Relaxed crystal structures

Mn2ZrGa (Fm-3m), relaxed in r2SCAN:
{"group": "Fm-3m", "cell": {"a": 6.339}, "sites": [["Zr", "4b", 0.5, 0.5, 0.5], ["Mn", "8c", 0.25, 0.25, 0.25], ["Ga", "4a", 0, 0, 0]]}

ZrMnNi2Ga2 (P-3m1), relaxed in r2SCAN:
{"group": "P-3m1", "cell": {"a": 4.127, "c": 12.066}, "sites": [["Zr", "2d", "1/3", "2/3", 0.1605], ["Ni", "2c", 0, 0, 0.3035], ["Mn", "2d", "1/3", "2/3", 0.4061], ["Ni", "2d", "1/3", "2/3", 0.9441], ["Ga", "1a", 0, 0, 0], ["Ga", "1b", 0, 0, 0.5], ["Ga", "2d", "1/3", "2/3", 0.7135]]}

ZrMnRu4Ga4 (P4/mmm), relaxed in r2SCAN:
{"group": "P4/mmm", "cell": {"a": 3.142, "c": 14.701}, "sites": [["Zr", "1a", 0, 0, 0], ["Ru", "2h", 0.5, 0.5, 0.1115], ["Ga", "2g", 0, 0, 0.2073], ["Ru", "2h", 0.5, 0.5, 0.3108], ["Ga", "2g", 0, 0, 0.3967], ["Mn", "1d", 0.5, 0.5, 0.5]]}

Zr2Mn3Ga (R-3m), relaxed in r2SCAN:
{"group": "R-3m", "cell": {"a": 5.227, "c": 12.796}, "sites": [["Zr", "6c", 0, 0, 0.3793], ["Mn", "9d", 0.5, 0, 0.5], ["Ga", "3a", 0, 0, 0]]}

ZrMn2CoIr4Ga2 (P4/mmm), relaxed in r2SCAN:
{"group": "P4/mmm", "cell": {"a": 2.981, "c": 15.979}, "sites": [["Zr", "1a", 0, 0, 0], ["Ir", "2h", 0.5, 0.5, 0.1214], ["Ga", "2g", 0, 0, 0.2184], ["Ir", "2h", 0.5, 0.5, 0.3142], ["Mn", "2g", 0, 0, 0.414], ["Co", "1d", 0.5, 0.5, 0.5]]}

ZrMn2FeIr4Ga2 (P4/mmm), relaxed in r2SCAN:
{"group": "P4/mmm", "cell": {"a": 3.003, "c": 15.955}, "sites": [["Zr", "1a", 0, 0, 0], ["Ir", "2h", 0.5, 0.5, 0.1211], ["Ga", "2g", 0, 0, 0.217], ["Ir", "2h", 0.5, 0.5, 0.313], ["Mn", "2g", 0, 0, 0.4105], ["Fe", "1d", 0.5, 0.5, 0.5]]}

ZrMn3Rh4Ga2 (R-3m), relaxed in r2SCAN:
{"group": "R-3m", "cell": {"a": 4.348, "c": 26.833}, "sites": [["Mn", "3a", 0, 0, 0], ["Ga", "6c", 0, 0, 0.099], ["Rh", "6c", 0, 0, 0.2013], ["Mn", "6c", 0, 0, 0.3], ["Rh", "6c", 0, 0, 0.3986], ["Zr", "3b", 0, 0, 0.5]]}

ZrMn2FeRh4Ga2 (C2/m), relaxed in r2SCAN:
{"group": "C2/m", "cell": {"a": 7.8, "b": 4.149, "c": 9.046, "beta": 100.37}, "sites": [["Zr", "2a", 0, 0, 0], ["Mn", "4i", 0.2106, 0, 0.5941], ["Fe", "2d", 0, 0.5, 0.5], ["Rh", "4i", 0.0822, 0, 0.3042], ["Rh", "4i", 0.3025, 0, 0.8925], ["Ga", "4i", 0.3875, 0, 0.2106]]}

Zr2Mn2Rh6Ga3Sn (R3m), relaxed in r2SCAN:
{"group": "R3m", "cell": {"a": 4.414, "c": 38.235}, "sites": [["Mn", "3a", 0, 0, 0], ["Ga", "3a", 0, 0, 0.0781], ["Rh", "3a", 0, 0, 0.1485], ["Zr", "3a", 0, 0, 0.2197], ["Rh", "3a", 0, 0, 0.2894], ["Sn", "3a", 0, 0, 0.3608], ["Rh", "3a", 0, 0, 0.4328], ["Ga", "3a", 0, 0, 0.5048], ["Rh", "3a", 0, 0, 0.5763], ["Mn", "3a", 0, 0, 0.6455], ["Rh", "3a", 0, 0, 0.719], ["Zr", "3a", 0, 0, 0.7898], ["Rh", "3a", 0, 0, 0.8615], ["Ga", "3a", 0, 0, 0.9318]]}

Zr3Mn2Rh8Ga4Sn (P3m1), relaxed in r2SCAN:
{"group": "P3m1", "cell": {"a": 4.421, "c": 16.383}, "sites": [["Mn", "1a", 0, 0, 0], ["Sn", "1b", "1/3", "2/3", 0.0635], ["Rh", "1c", "2/3", "1/3", 0.1214], ["Ga", "1a", 0, 0, 0.1814], ["Rh", "1b", "1/3", "2/3", 0.2315], ["Zr", "1c", "2/3", "1/3", 0.2866], ["Rh", "1a", 0, 0, 0.3456], ["Ga", "1b", "1/3", "2/3", 0.3985], ["Rh", "1c", "2/3", "1/3", 0.4545], ["Zr", "1a", 0, 0, 0.5109], ["Rh", "1b", "1/3", "2/3", 0.5669], ["Ga", "1c", "2/3", "1/3", 0.6228], ["Rh", "1a", 0, 0, 0.6769], ["Zr", "1b", "1/3", "2/3", 0.7344], ["Rh", "1c", "2/3", "1/3", 0.7887], ["Ga", "1a", 0, 0, 0.8409], ["Rh", "1b", "1/3", "2/3", 0.897], ["Mn", "1c", "2/3", "1/3", 0.9502]]}
